Relaxed surfaces of LaIr7 (Fm-3m)

Miller indices refer to the conventional cell with roughly a = 7.9 Å. A slab's termination, or an adsorbate's site, needn't be the most stable one. Unless it was free, the lattice is the bulk crystal's, which may come from another functional.

A (111) slab (14 Ir and 2 La atoms), relaxed in r2SCAN with the first 8 atoms held:
16
Lattice="5.6171 0 0 -2.8086 4.8646 0 0 0 22.5195" pbc="T T F"
Ir 1.404 0.811 10.113
Ir 4.213 0.811 10.113
La 0 3.243 10.113
Ir 2.809 3.243 10.113
Ir 0 0 12.406
Ir 2.809 0 12.406
Ir -1.404 2.432 12.406
Ir 1.404 2.432 12.406
Ir 0 1.548 7.849
Ir -1.468 4.091 7.849
Ir 1.468 4.091 7.849
Ir 2.809 1.622 7.995
Ir 0 1.593 14.525
Ir -1.429 4.068 14.525
Ir 1.429 4.068 14.525
La 2.809 1.622 15.393

A (111) slab (14 Ir and 2 La atoms), relaxed in r2SCAN with the first 8 atoms held:
16
Lattice="5.6171 0 0 -2.8086 4.8646 0 0 0 22.5195" pbc="T T F"
Ir 0 1.548 6.599
Ir -1.468 4.091 6.599
Ir 1.468 4.091 6.599
Ir 2.809 1.622 6.745
Ir 1.404 0.811 8.863
Ir 4.213 0.811 8.863
La 0 3.243 8.863
Ir 2.809 3.243 8.863
Ir 0 0 11.074
Ir 2.809 0.076 11.177
Ir 1.47 2.394 11.177
Ir 4.147 2.394 11.177
Ir 0 1.583 13.247
Ir -1.438 4.073 13.247
Ir 1.438 4.073 13.247
La 2.809 1.622 14.154

A (111) slab (14 Ir and 2 La atoms), relaxed in r2SCAN with the first 8 atoms held:
16
Lattice="5.6171 0 0 -2.8086 4.8646 0 0 0 22.5195" pbc="T T F"
La 2.809 1.622 5.876
Ir 0 1.593 6.744
Ir -1.429 4.068 6.744
Ir 1.429 4.068 6.744
Ir 0 0 8.863
Ir 2.809 0 8.863
Ir -1.404 2.432 8.863
Ir 1.404 2.432 8.863
Ir 1.403 0.81 11.107
Ir 4.214 0.81 11.107
Ir 2.809 3.244 11.107
La 0 3.243 11.223
Ir 2.809 1.622 13.244
Ir 0 1.531 13.42
Ir -1.483 4.099 13.42
Ir 1.483 4.099 13.42

A (111) slab with H2O added as an adsorbate (2 H, 42 Ir, 6 La and 1 O atoms), relaxed in r2SCAN with the first 24 atoms held:
51
Lattice="0 9.7292 0 -8.4257 4.8646 0 0 0 22.5195" pbc="T T F"
Ir 0 1.548 6.599
Ir -7.085 4.091 6.599
Ir -4.149 4.091 6.599
Ir -1.468 4.091 6.599
Ir -2.809 6.412 6.599
Ir -6.958 8.955 6.599
Ir -4.277 8.955 6.599
Ir -1.34 8.955 6.599
Ir -5.617 11.277 6.599
Ir -2.809 1.622 6.745
Ir -5.617 6.486 6.745
Ir 0 6.486 6.745
Ir -1.404 0.811 8.863
La -5.617 3.243 8.863
Ir -2.809 3.243 8.863
La 0 3.243 8.863
Ir -7.021 5.675 8.863
Ir -4.213 5.675 8.863
Ir -1.404 5.675 8.863
Ir -5.617 8.108 8.863
La -2.809 8.108 8.863
Ir 0 8.108 8.863
Ir -7.021 10.54 8.863
Ir -4.213 10.54 8.863
Ir -2.807 4.863 11.074
Ir -5.621 9.728 11.078
Ir 0 9.728 11.074
Ir -1.482 2.392 11.18
Ir -5.616 4.942 11.177
Ir -6.947 7.258 11.175
Ir -4.279 7.255 11.175
Ir -1.336 7.258 11.174
Ir -8.424 9.809 11.177
Ir -2.808 9.811 11.177
Ir -7.092 12.125 11.176
Ir -4.146 12.118 11.178
Ir -7.056 4.08 13.246
Ir -4.176 4.067 13.241
Ir -1.438 4.07 13.246
Ir -8.409 6.447 13.231
Ir -2.798 6.444 13.241
Ir -6.988 8.929 13.247
Ir -4.245 8.945 13.24
Ir -1.374 8.949 13.243
Ir -5.627 11.31 13.241
La -5.584 6.487 14.157
La -8.423 11.356 14.158
La -2.822 11.353 14.228
H -0.699 2.566 15.912
H -0.6 1.066 15.987
O -1.128 1.803 16.346

A (111) slab with NH3 added as an adsorbate (3 H, 42 Ir, 6 La and 1 N atoms), relaxed in r2SCAN with the first 24 atoms held:
52
Lattice="0 9.7292 0 -8.4257 4.8646 0 0 0 22.5195" pbc="T T F"
La -2.809 1.622 5.876
La -5.617 6.486 5.876
La 0 6.486 5.876
Ir 0 1.593 6.744
Ir -7.046 4.068 6.744
Ir -4.188 4.068 6.744
Ir -1.429 4.068 6.744
Ir -2.809 6.458 6.744
Ir -6.997 8.933 6.744
Ir -4.238 8.933 6.744
Ir -1.38 8.933 6.744
Ir -5.617 11.322 6.744
Ir 0 0 8.863
Ir -4.213 2.432 8.863
Ir -1.404 2.432 8.863
Ir -5.617 4.865 8.863
Ir -2.809 4.865 8.863
Ir 0 4.865 8.863
Ir -7.021 7.297 8.863
Ir -4.213 7.297 8.863
Ir -1.404 7.297 8.863
Ir -5.617 9.729 8.863
Ir -2.809 9.729 8.863
Ir -7.021 12.161 8.863
Ir -2.81 3.233 11.103
Ir -7.025 5.674 11.098
Ir -4.212 5.674 11.091
Ir -1.407 5.677 11.104
Ir -5.618 8.109 11.091
Ir -0.01 8.116 11.144
Ir -7.03 10.543 11.103
Ir -4.212 10.537 11.104
Ir -1.402 10.527 11.144
La -0.006 3.239 11.213
La -5.624 12.97 11.213
La -2.806 8.109 11.255
Ir -2.827 1.643 13.25
Ir -5.609 6.491 13.247
Ir -8.416 11.324 13.25
Ir -7.052 4.119 13.426
Ir -4.148 4.074 13.421
Ir -1.474 4.099 13.422
Ir -2.839 6.343 13.408
Ir -8.384 6.426 13.426
Ir -6.971 8.964 13.421
Ir -4.351 8.964 13.408
Ir -5.613 11.269 13.422
Ir -1.279 8.991 13.512
N -1.56 8.827 15.608
H -2.411 8.311 15.806
H -0.77 8.339 16.018
H -1.63 9.754 16.014

A (111) slab with NH3 added as an adsorbate (3 H, 42 Ir, 6 La and 1 N atoms), relaxed in r2SCAN with the first 24 atoms held:
52
Lattice="0 9.7292 0 -8.4257 4.8646 0 0 0 22.5195" pbc="T T F"
Ir 0 1.548 6.599
Ir -7.085 4.091 6.599
Ir -4.149 4.091 6.599
Ir -1.468 4.091 6.599
Ir -2.809 6.412 6.599
Ir -6.958 8.955 6.599
Ir -4.277 8.955 6.599
Ir -1.34 8.955 6.599
Ir -5.617 11.277 6.599
Ir -2.809 1.622 6.745
Ir -5.617 6.486 6.745
Ir 0 6.486 6.745
Ir -1.404 0.811 8.863
La -5.617 3.243 8.863
Ir -2.809 3.243 8.863
La 0 3.243 8.863
Ir -7.021 5.675 8.863
Ir -4.213 5.675 8.863
Ir -1.404 5.675 8.863
Ir -5.617 8.108 8.863
La -2.809 8.108 8.863
Ir 0 8.108 8.863
Ir -7.021 10.54 8.863
Ir -4.213 10.54 8.863
Ir 0 0 11.078
Ir -2.809 4.865 11.078
Ir -5.617 9.729 11.078
Ir -4.145 2.393 11.176
Ir -1.472 2.393 11.176
Ir -5.617 4.946 11.175
Ir 0 4.943 11.176
Ir -6.951 7.256 11.175
Ir -4.283 7.256 11.175
Ir -1.337 7.258 11.176
Ir -2.809 9.807 11.176
Ir -7.089 12.123 11.176
Ir -7.051 4.078 13.243
Ir -4.183 4.078 13.243
Ir -1.44 4.074 13.244
Ir -8.42 6.449 13.243
Ir -2.814 6.449 13.243
Ir -6.986 8.932 13.243
Ir -4.248 8.932 13.243
Ir -1.369 8.939 13.244
Ir -5.617 11.31 13.244
La -2.809 1.622 14.126
La 0 6.486 14.126
La -5.617 6.486 14.215
N -5.617 6.486 16.977
H -5.617 5.541 17.344
H -6.436 6.959 17.344
H -4.799 6.959 17.344
